Relaxed structures: Fd-3m ZrMo2(110) on Fm-3m TiN(100)

2 cells of ZrMo2(110) on 9 of TiN(100), with [1-12] along [011]; the film is strained by +2.5% and −3.4% in the plane and +0.7% along its normal. The learned potential PET-MAD placed the film on the substrate, for up to three pairs of terminations. DFT then relaxed up to 6 Å on each side of the interface, with the rest of the substrate held and the rest of the film rigid, and the same atoms of each slab alone.

The strained slab of Fd-3m ZrMo2(110) alone (40 Mo and 20 Zr atoms), relaxed in r2SCAN+rVV10:
60
Lattice="-8.9787 0 0 -2.9929 -8.9787 0 0 0 25.6" pbc="T T F"
Mo -3.057 -3.488 6.846
Mo -8.959 -8.392 6.929
Mo -4.418 -1.538 6.88
Zr -1.508 -0.909 6.919
Zr -4.473 -6.452 6.983
Mo -10.523 -5.93 7.017
Zr -7.551 -5.482 6.984
Zr -7.451 -2.059 6.953
Mo -11.15 -8.162 8.1
Mo -6.734 -8.236 8.15
Mo -9.807 -3.749 8.114
Mo -5.29 -3.742 8.174
Mo -4.482 -8.213 9.47
Zr -9.001 -6.578 9.516
Mo -6.015 -5.987 9.524
Zr -3.015 -5.364 9.502
Mo -7.528 -3.742 9.496
Zr -3.006 -2.053 9.501
Mo -8.993 -1.48 9.469
Zr -5.994 -0.921 9.5
Mo -11.254 -8.229 10.87
Mo -6.74 -8.224 10.886
Mo -9.736 -3.723 10.876
Mo -5.263 -3.737 10.889
Mo -8.995 -8.22 12.204
Zr -4.503 -6.542 12.202
Mo -10.491 -5.976 12.203
Zr -7.498 -5.409 12.205
Mo -3.009 -3.73 12.204
Zr -7.496 -2.053 12.202
Mo -4.505 -1.487 12.203
Zr -1.513 -0.919 12.205
Mo -11.24 -8.219 13.555
Mo -6.75 -8.221 13.553
Mo -9.743 -3.731 13.553
Mo -5.254 -3.729 13.555
Mo -4.503 -8.22 14.876
Zr -8.996 -6.536 14.908
Mo -5.998 -5.977 14.876
Zr -3.002 -5.409 14.909
Mo -7.496 -3.73 14.876
Zr -3.01 -2.047 14.908
Mo -8.991 -1.488 14.876
Zr -5.995 -0.919 14.909
Mo -11.257 -8.231 16.227
Mo -6.725 -8.211 16.231
Mo -9.718 -3.721 16.231
Mo -5.271 -3.741 16.227
Zr -4.504 -6.534 17.515
Zr -7.489 -5.415 17.514
Zr -7.497 -2.045 17.515
Zr -1.503 -0.926 17.514
Mo -8.992 -8.223 17.585
Mo -10.485 -5.978 17.606
Mo -3.006 -3.734 17.585
Mo -4.499 -1.489 17.606
Mo -6.737 -8.277 18.691
Mo -11.242 -8.181 18.692
Mo -9.73 -3.787 18.691
Mo -5.256 -3.691 18.692

The interface (40 Mo, 54 N, 54 Ti and 20 Zr atoms), relaxed in r2SCAN+rVV10:
168
Lattice="-8.9787 0 0 -2.9929 -8.9787 0 0 0 38.4" pbc="T T F"
N -8.977 -5.986 6.741
N -5.984 -5.986 6.741
N -2.992 -5.986 6.741
N -8.977 -2.993 6.741
N -5.984 -2.993 6.741
N -2.992 -2.993 6.741
N -8.977 0 6.741
N -5.984 0 6.741
N -2.991 0 6.741
Ti -10.475 -7.485 6.924
Ti -7.482 -7.485 6.924
Ti -4.489 -7.485 6.924
Ti -7.482 -4.492 6.924
Ti -4.489 -4.492 6.924
Ti -1.496 -4.492 6.924
Ti -7.482 -1.499 6.924
Ti -4.489 -1.499 6.924
Ti -1.496 -1.499 6.924
N -10.475 -7.484 8.905
N -7.482 -7.484 8.905
N -4.49 -7.484 8.905
Ti -8.981 -5.988 8.925
Ti -5.988 -5.988 8.925
Ti -2.995 -5.988 8.925
N -7.482 -4.491 8.905
N -4.49 -4.491 8.905
N -1.497 -4.491 8.905
Ti -8.981 -2.995 8.925
Ti -5.988 -2.995 8.925
Ti -2.995 -2.995 8.925
N -7.483 -1.498 8.905
N -4.49 -1.498 8.905
N -1.497 -1.498 8.905
Ti -5.988 -0.002 8.925
Ti -2.995 -0.002 8.925
Ti -0.002 -0.002 8.925
Ti -10.478 -7.482 11.005
Ti -7.485 -7.482 11.005
Ti -4.492 -7.482 11.005
N -8.979 -5.987 11.034
N -5.986 -5.987 11.034
N -2.993 -5.987 11.034
Ti -7.485 -4.49 11.005
Ti -4.492 -4.49 11.005
Ti -1.499 -4.49 11.005
N -8.979 -2.994 11.034
N -5.986 -2.994 11.034
N -2.993 -2.994 11.034
Ti -7.485 -1.497 11.005
Ti -4.492 -1.497 11.005
Ti -1.499 -1.497 11.005
N -5.986 -0.001 11.034
N -2.993 -0.001 11.034
N -0.001 -0.001 11.034
Ti -8.981 -8.97 13.14
N -10.479 -7.484 13.128
N -7.486 -7.481 13.124
N -4.495 -7.485 13.1
Ti -8.994 -5.992 13.139
Ti -5.992 -5.98 13.126
Ti -2.992 -5.975 13.133
N -7.484 -4.488 13.109
N -4.492 -4.486 13.113
N -1.5 -4.488 13.128
Ti -8.986 -2.999 13.139
Ti -5.972 -2.98 13.133
Ti -2.994 -3.001 13.136
N -7.478 -1.494 13.131
N -4.492 -1.497 13.133
N -1.5 -1.501 13.125
Ti -8.974 -0.001 13.142
Ti -3.007 -0.013 13.14
N -5.992 -8.977 15.221
Ti -10.494 -7.497 15.249
Ti -4.503 -7.477 15.203
N -8.996 -5.983 15.243
N -5.992 -5.977 15.233
Ti -7.481 -4.48 15.228
Ti -4.487 -4.476 15.21
N -8.987 -2.998 15.229
N -8.981 -0.013 15.223
Ti -7.489 -7.473 15.261
N -3.005 -5.987 15.251
Ti -1.518 -4.487 15.257
N -5.977 -2.982 15.258
N -2.998 -2.991 15.307
Ti -7.465 -1.508 15.254
Ti -4.485 -1.488 15.27
Ti -1.512 -1.509 15.252
N -5.988 -0.003 15.284
N -4.517 -7.502 17.189
N -7.5 -4.445 17.213
Ti -8.941 -0.081 17.244
Ti -3.045 -0.04 17.243
Ti -9.043 -6.053 17.272
Ti -3.02 -5.954 17.323
Ti -5.955 -5.893 17.306
Ti -9.036 -2.983 17.257
Ti -5.902 -2.919 17.347
Ti -8.985 -8.925 17.386
N -10.533 -7.528 17.446
N -7.505 -7.42 17.428
N -4.494 -4.483 17.358
N -1.518 -4.534 17.45
N -7.451 -1.492 17.41
N -1.481 -1.53 17.443
Ti -3.015 -3.043 17.464
N -4.464 -1.452 17.474
Mo -4.657 -7.82 19.126
Mo -7.721 -4.256 19.167
Mo -11.111 -7.781 19.581
Mo -7.251 -1.431 19.602
Zr -7.261 -6.914 19.738
Zr -10.204 -4.915 19.796
Zr -1.119 -1.619 19.836
Zr -4.32 -1.027 19.825
Mo -5.54 -3.686 20.094
Mo -4.024 -5.68 20.164
Mo -9.345 -8.131 21.194
Mo -3.319 -3.453 21.232
Mo -4.799 -7.982 21.525
Mo -7.867 -3.449 21.491
Mo -7.161 -8.046 22.641
Zr -2.515 -6.269 22.616
Mo -8.577 -5.759 22.603
Mo -10.12 -3.446 22.648
Zr -5.596 -1.855 22.64
Mo -2.615 -1.258 22.646
Zr -8.544 -0.63 22.602
Zr -5.612 -5.203 22.659
Mo -9.316 -7.964 23.988
Mo -4.82 -7.969 24.014
Mo -7.843 -3.471 24.036
Mo -3.33 -3.483 24.005
Mo -11.565 -7.962 25.345
Zr -7.073 -6.285 25.343
Mo -4.082 -5.719 25.344
Zr -10.068 -5.151 25.346
Mo -5.579 -3.473 25.345
Zr -1.087 -1.795 25.343
Mo -7.075 -1.23 25.344
Zr -4.082 -0.662 25.346
Mo -9.311 -7.955 26.674
Mo -4.84 -7.974 26.683
Mo -7.833 -3.485 26.683
Mo -3.325 -3.466 26.674
Mo -7.099 -7.961 28.022
Mo -8.565 -5.736 28.025
Zr -5.547 -5.128 28.019
Mo -10.092 -3.472 28.022
Mo -2.579 -1.246 28.025
Zr -8.54 -0.639 28.019
Zr -2.568 -6.284 28.055
Zr -5.561 -1.794 28.055
Mo -4.789 -7.953 29.311
Mo -7.782 -3.464 29.311
Mo -9.291 -7.932 29.487
Mo -3.305 -3.442 29.487
Zr -6.943 -6.192 30.638
Zr -9.981 -5.089 30.628
Zr -0.957 -1.703 30.638
Zr -3.996 -0.599 30.628
Mo -11.404 -7.92 30.692
Mo -4.019 -5.626 30.658
Mo -5.418 -3.431 30.692
Mo -7.012 -1.137 30.658
Mo -4.69 -7.883 31.707
Mo -7.683 -3.393 31.707

The strained slab of Fd-3m ZrMo2(110) alone (40 Mo and 20 Zr atoms), relaxed in r2SCAN+rVV10:
60
Lattice="-8.9787 0 0 -2.9929 -8.9787 0 0 0 25.92" pbc="T T F"
Mo -4.817 -7.864 6.496
Mo -7.81 -3.375 6.496
Mo -11.545 -7.934 7.579
Mo -4.109 -5.657 7.599
Zr -10.084 -5.106 7.619
Mo -5.559 -3.444 7.579
Mo -7.102 -1.167 7.599
Zr -4.098 -0.617 7.619
Zr -7.043 -6.193 7.657
Zr -1.057 -1.704 7.657
Mo -9.388 -7.991 8.829
Mo -3.402 -3.502 8.829
Mo -4.875 -7.948 8.991
Mo -7.868 -3.459 8.991
Zr -2.6 -6.28 10.237
Zr -5.593 -1.791 10.237
Mo -7.136 -7.955 10.26
Mo -8.609 -5.713 10.259
Zr -5.595 -5.13 10.261
Mo -10.129 -3.465 10.26
Mo -2.624 -1.224 10.259
Zr -8.588 -0.64 10.261
Mo -9.335 -7.945 11.614
Mo -4.846 -7.942 11.635
Mo -7.839 -3.453 11.635
Mo -3.349 -3.456 11.614
Mo -11.593 -7.954 12.961
Zr -7.101 -6.276 12.959
Mo -4.11 -5.71 12.96
Zr -10.096 -5.143 12.962
Mo -5.607 -3.464 12.961
Zr -1.115 -1.786 12.959
Mo -7.103 -1.221 12.96
Zr -4.11 -0.653 12.962
Mo -4.868 -7.966 14.299
Mo -9.338 -7.947 14.29
Mo -7.861 -3.476 14.299
Mo -3.352 -3.457 14.29
Mo -7.127 -7.953 15.638
Mo -8.592 -5.727 15.64
Zr -5.574 -5.12 15.635
Mo -10.12 -3.463 15.638
Mo -2.606 -1.238 15.64
Zr -8.567 -0.63 15.635
Zr -2.596 -6.275 15.67
Zr -5.588 -1.786 15.67
Mo -4.817 -7.944 16.927
Mo -7.81 -3.455 16.927
Mo -9.319 -7.923 17.103
Mo -3.333 -3.434 17.103
Zr -10.009 -5.08 18.244
Zr -4.023 -0.591 18.244
Mo -11.432 -7.912 18.308
Zr -6.97 -6.184 18.254
Mo -4.046 -5.618 18.273
Mo -5.446 -3.422 18.308
Zr -0.985 -1.694 18.254
Mo -7.039 -1.128 18.273
Mo -4.717 -7.874 19.323
Mo -7.71 -3.385 19.323

The interface (40 Mo, 54 N, 54 Ti and 20 Zr atoms), relaxed in r2SCAN+rVV10:
168
Lattice="-8.9787 0 0 -2.9929 -8.9787 0 0 0 38.4" pbc="T T F"
N -8.977 -5.986 6.996
N -5.984 -5.986 6.996
N -2.992 -5.986 6.996
N -8.977 -2.993 6.996
N -5.984 -2.993 6.996
N -2.992 -2.993 6.996
N -8.977 0 6.996
N -5.984 0 6.996
N -2.991 0 6.996
Ti -10.475 -7.485 7.179
Ti -7.482 -7.485 7.179
Ti -4.489 -7.485 7.179
Ti -7.482 -4.492 7.179
Ti -4.489 -4.492 7.179
Ti -1.496 -4.492 7.179
Ti -7.482 -1.499 7.179
Ti -4.489 -1.499 7.179
Ti -1.496 -1.499 7.179
N -10.475 -7.484 9.159
N -7.482 -7.484 9.159
N -4.49 -7.484 9.159
Ti -8.981 -5.988 9.18
Ti -5.988 -5.988 9.18
Ti -2.995 -5.988 9.18
N -7.482 -4.491 9.159
N -4.49 -4.491 9.159
N -1.497 -4.491 9.159
Ti -8.981 -2.995 9.18
Ti -5.988 -2.995 9.18
Ti -2.995 -2.995 9.18
N -7.483 -1.498 9.159
N -4.49 -1.498 9.159
N -1.497 -1.498 9.159
Ti -5.988 -0.002 9.18
Ti -2.995 -0.002 9.18
Ti -0.002 -0.002 9.18
Ti -10.478 -7.482 11.26
Ti -7.485 -7.482 11.26
Ti -4.492 -7.482 11.26
N -8.979 -5.987 11.289
N -5.986 -5.987 11.289
N -2.993 -5.987 11.289
Ti -7.485 -4.49 11.26
Ti -4.492 -4.49 11.26
Ti -1.499 -4.49 11.26
N -8.979 -2.994 11.289
N -5.986 -2.994 11.289
N -2.993 -2.994 11.289
Ti -7.485 -1.497 11.26
Ti -4.492 -1.497 11.26
Ti -1.499 -1.497 11.26
N -5.986 -0.001 11.289
N -2.993 -0.001 11.289
N -0.001 -0.001 11.289
Ti -2.998 -8.977 13.408
N -10.475 -7.481 13.357
N -7.485 -7.485 13.357
N -4.491 -7.483 13.361
Ti -8.985 -5.986 13.388
Ti -5.984 -5.989 13.408
Ti -2.985 -5.973 13.392
N -7.485 -4.489 13.391
N -4.49 -4.488 13.388
N -1.497 -4.486 13.365
Ti -8.985 -3 13.385
Ti -5.981 -2.987 13.385
Ti -2.994 -2.994 13.393
N -7.482 -1.499 13.391
N -4.491 -1.501 13.366
N -1.498 -1.5 13.389
Ti -5.982 -0.001 13.387
Ti -3.003 -0.015 13.392
Ti -10.469 -7.498 15.455
Ti -7.491 -7.469 15.456
Ti -4.491 -7.483 15.461
N -8.978 -5.987 15.509
N -5.987 -5.982 15.495
N -2.994 -5.983 15.493
Ti -10.459 -4.486 15.475
Ti -4.496 -4.467 15.54
N -8.982 -2.997 15.547
N -5.984 -2.99 15.547
N -2.994 -2.994 15.543
Ti -4.509 -1.501 15.476
Ti -1.492 -1.52 15.54
N -5.989 -0.001 15.509
N -2.994 -0.005 15.493
N -0.002 -0.006 15.495
Ti -7.485 -4.46 15.553
Ti -7.482 -1.527 15.553
Ti -2.985 -8.887 17.52
Ti -5.995 -6.079 17.52
Ti -6.073 -8.966 17.553
Ti -8.93 -8.924 17.605
N -10.483 -7.479 17.572
N -7.477 -7.487 17.572
N -4.49 -7.483 17.606
Ti -9.03 -6.043 17.604
Ti -2.908 -6 17.553
N -10.475 -4.503 17.574
N -7.483 -4.5 17.598
N -4.486 -4.508 17.602
N -7.483 -1.488 17.597
N -4.492 -1.485 17.575
N -1.501 -1.479 17.602
Ti -9.052 -3.048 17.704
Ti -2.993 -2.994 17.68
Ti -5.913 -2.94 17.704
Mo -4.273 -4.919 19.59
Mo -7.682 -4.809 19.606
Mo -7.28 -1.181 19.605
Mo -1.709 -1.069 19.59
Mo -10.423 -5.231 20.643
Mo -4.532 -0.757 20.643
Mo -8.973 -7.486 20.698
Zr -2.938 -8.008 20.775
Zr -6.03 -6.959 20.776
Mo -2.989 -2.995 20.819
Zr -5.947 -3.437 21.062
Zr -9.01 -2.553 21.062
Mo -8.221 -5.261 22.178
Mo -3.711 -5.251 22.178
Mo -6.733 -0.729 22.177
Mo -2.265 -0.739 22.18
Zr -7.476 -8.047 23.456
Mo -4.484 -7.484 23.474
Zr -10.47 -6.923 23.455
Mo -5.981 -5.249 23.536
Zr -1.502 -3.583 23.542
Zr -4.473 -2.408 23.541
Mo -8.973 -0.742 23.537
Mo -7.477 -2.995 23.601
Mo -8.226 -5.239 24.866
Mo -3.736 -5.241 24.865
Mo -6.729 -0.752 24.865
Mo -2.24 -0.75 24.866
Zr -2.986 -8.052 26.214
Mo -8.973 -7.486 26.215
Zr -5.981 -6.919 26.217
Mo -10.47 -5.24 26.216
Zr -5.979 -3.563 26.214
Mo -2.988 -2.997 26.215
Zr -8.974 -2.429 26.217
Mo -4.485 -0.751 26.216
Mo -8.212 -5.232 27.548
Mo -3.747 -5.248 27.548
Mo -6.74 -0.759 27.548
Mo -2.226 -0.743 27.548
Zr -7.486 -8.072 28.873
Mo -4.482 -7.489 28.922
Zr -10.457 -6.892 28.873
Mo -5.98 -5.242 28.925
Zr -1.5 -3.583 28.873
Mo -7.475 -3 28.922
Zr -4.471 -2.403 28.873
Mo -8.973 -0.752 28.925
Mo -3.688 -5.254 30.31
Mo -8.266 -5.228 30.311
Mo -6.681 -0.764 30.31
Mo -2.28 -0.739 30.311
Zr -2.926 -8.007 31.426
Mo -8.973 -7.484 31.355
Zr -6.04 -6.963 31.426
Zr -5.919 -3.518 31.426
Mo -2.987 -2.994 31.355
Zr -9.033 -2.474 31.426
Mo -10.472 -5.234 31.506
Mo -4.486 -0.745 31.506

The strained slab of Fd-3m ZrMo2(110) alone (40 Mo and 20 Zr atoms), relaxed in r2SCAN+rVV10:
60
Lattice="-8.9787 0 0 -2.9929 -8.9787 0 0 0 25.6" pbc="T T F"
Mo -8.156 -5.259 6.909
Mo -3.8 -5.235 6.909
Mo -2.173 -0.771 6.909
Mo -6.794 -0.747 6.909
Mo -8.972 -7.491 7.957
Mo -10.468 -5.247 7.997
Mo -2.986 -3.002 7.958
Mo -4.483 -0.757 7.997
Zr -2.982 -8.043 8.066
Zr -5.984 -6.94 8.066
Zr -5.974 -3.553 8.065
Zr -8.977 -2.451 8.065
Mo -8.215 -5.245 9.363
Mo -3.743 -5.248 9.363
Mo -6.736 -0.758 9.362
Mo -2.229 -0.755 9.363
Zr -7.479 -8.055 10.689
Mo -4.483 -7.491 10.728
Zr -10.466 -6.926 10.688
Mo -5.98 -5.246 10.723
Zr -1.493 -3.566 10.689
Mo -7.476 -3.001 10.728
Zr -4.48 -2.437 10.688
Mo -8.972 -0.757 10.723
Mo -8.224 -5.245 12.049
Mo -3.735 -5.247 12.047
Mo -6.727 -0.757 12.047
Mo -2.239 -0.755 12.049
Zr -2.985 -8.057 13.397
Mo -8.972 -7.492 13.397
Zr -5.98 -6.924 13.399
Mo -10.469 -5.246 13.399
Zr -5.978 -3.568 13.397
Mo -2.986 -3.003 13.397
Zr -8.972 -2.435 13.399
Mo -4.483 -0.756 13.399
Mo -3.746 -5.254 14.73
Mo -8.211 -5.237 14.73
Mo -6.739 -0.765 14.73
Mo -2.225 -0.748 14.73
Zr -7.485 -8.078 16.055
Mo -4.481 -7.494 16.104
Zr -10.456 -6.898 16.055
Mo -5.979 -5.247 16.107
Zr -1.499 -3.588 16.055
Mo -7.474 -3.005 16.104
Zr -4.47 -2.409 16.055
Mo -8.971 -0.758 16.107
Mo -3.687 -5.259 17.492
Mo -8.265 -5.233 17.494
Mo -6.68 -0.77 17.492
Mo -2.279 -0.744 17.494
Mo -8.972 -7.489 18.538
Mo -2.986 -3 18.538
Zr -2.925 -8.013 18.608
Zr -6.038 -6.969 18.609
Zr -5.918 -3.523 18.608
Zr -9.031 -2.48 18.609
Mo -10.47 -5.24 18.688
Mo -4.485 -0.751 18.688
